Relaxed structures: In0.4375Al0.3125Ga0.25As/Al0.125Ga0.875As0.1875Sb0.8125 on In0.375Al0.625As(001)

Each layer is strained to the substrate's lattice, and an alloy is one quasirandom cell.

Bulk In0.4375Al0.3125Ga0.25As, strained in its (001) plane (5 Al, 16 As, 4 Ga and 7 In atoms), relaxed in r2SCAN+rVV10:
32
Lattice="8.235 0 0 0 8.235 0 0 0 11.7228" pbc="T T T"
Al 0.014 4.164 0.699
Al 4.102 4.16 0.706
In 0.015 8.186 0.706
Al 4.103 8.189 0.714
As 2.057 4.232 2.08
As 6.175 4.21 2.056
As 2.17 8.134 2.197
As 6.069 8.143 2.172
In 2.096 2.101 3.613
In 6.139 2.096 3.613
Al 2.083 6.144 3.605
Ga 6.137 6.138 3.599
As 0.004 6.173 4.923
As 4.099 6.07 5.04
As 0.001 2.054 5.133
As 4.118 2.164 5.249
In 0.023 4.178 6.617
Ga 4.105 4.177 6.621
In 0.022 8.168 6.62
In 4.097 8.176 6.623
As 2.168 4.13 8.146
As 6.077 4.225 8.061
As 6.177 8.127 8.174
As 2.06 8.229 8.261
Al 2.097 2.092 9.588
In 6.143 2.092 9.58
Ga 2.094 6.146 9.571
Ga 6.139 6.14 9.57
As 8.233 6.066 10.886
As 0.098 2.166 11.015
As 4.117 6.173 11
As 4.023 2.057 11.128

A superlattice of the two layers (13 Al, 29 As, 25 Ga, 10 In and 19 Sb atoms), relaxed in r2SCAN:
96
Lattice="8.235 0 0 0 8.235 0 0 0 36.2302" pbc="T T T"
Al 8.228 4.151 0.566
In 8.232 8.205 0.609
Al 4.122 4.172 0.731
Al 4.125 8.175 0.748
As 2.018 4.216 2.011
As 6.214 4.212 2.033
As 2.135 8.137 2.149
As 6.106 8.132 2.166
In 2.077 2.101 3.579
In 6.16 2.095 3.593
Al 2.064 6.133 3.551
Ga 6.17 6.13 3.588
As 0.021 6.164 4.922
As 4.093 6.061 4.988
As 0.005 2.051 5.13
As 4.114 2.163 5.203
In 0.029 4.171 6.615
Ga 4.1 4.173 6.589
In 0.029 8.162 6.615
In 4.093 8.171 6.582
As 6.069 4.222 8.04
As 2.177 4.125 8.133
As 6.168 8.124 8.153
As 2.071 8.229 8.247
Al 2.102 2.091 9.58
In 6.136 2.09 9.567
Ga 2.097 6.143 9.557
Ga 6.133 6.137 9.555
As 8.233 6.057 10.869
As 0.098 2.175 11.002
As 4.114 6.17 10.993
As 4.021 2.058 11.13
Al 0.017 4.168 12.427
Al 4.098 4.164 12.433
In 0.018 8.185 12.399
Al 4.099 8.183 12.434
As 2.062 4.241 13.825
As 6.17 4.219 13.784
As 2.156 8.123 13.911
As 6.081 8.141 13.867
In 2.092 2.087 15.328
In 6.137 2.086 15.315
Ga 6.145 6.158 15.322
Al 2.08 6.158 15.358
As 8.223 6.169 16.7
As 4.121 6.161 16.79
As 8.226 2.071 16.862
As 4.121 2.076 16.964
Al 8.225 8.2 18.124
Ga 8.225 4.158 18.167
Ga 4.124 4.164 18.277
Ga 4.125 8.196 18.253
Sb 6.22 4.146 19.824
Sb 2.013 4.152 19.805
Sb 2.01 8.204 19.789
Sb 6.222 8.209 19.81
Ga 1.957 2.056 21.357
Ga 6.275 2.056 21.378
Ga 6.263 6.182 21.444
Al 1.953 6.184 21.451
As 0.004 2.058 22.859
Sb 4.112 2.059 22.858
As 8.227 6.18 22.912
Sb 4.12 6.179 22.953
Ga 8.234 0.013 24.287
Ga 8.234 4.107 24.286
Ga 4.12 0.042 24.489
Ga 4.119 4.078 24.483
Sb 2.002 0.025 25.978
Sb 6.235 0.028 25.98
Sb 2.006 4.093 25.977
Sb 6.23 4.089 25.978
Ga 2.043 6.176 27.529
Ga 6.192 6.176 27.526
Ga 1.954 2.059 27.613
Ga 6.281 2.059 27.615
Sb 4.119 2.048 29.113
As -0.001 2.065 29.096
Sb -0.001 6.172 29.12
Sb 4.118 6.189 29.119
Al 0.001 0.123 30.583
Ga 8.233 4.009 30.59
Ga 4.119 0.01 30.747
Ga 4.118 4.11 30.698
Sb 2.02 4.086 32.23
Sb 6.213 4.083 32.235
Sb 2 0.037 32.271
Sb 6.235 0.039 32.274
Al 1.936 6.162 33.819
Ga 6.284 6.163 33.8
Ga 1.989 2.079 33.899
Ga 6.252 2.077 33.903
As 8.227 6.086 35.284
Sb 4.124 6.177 35.287
As 0.001 2.148 35.353
Sb 4.123 2.054 35.432
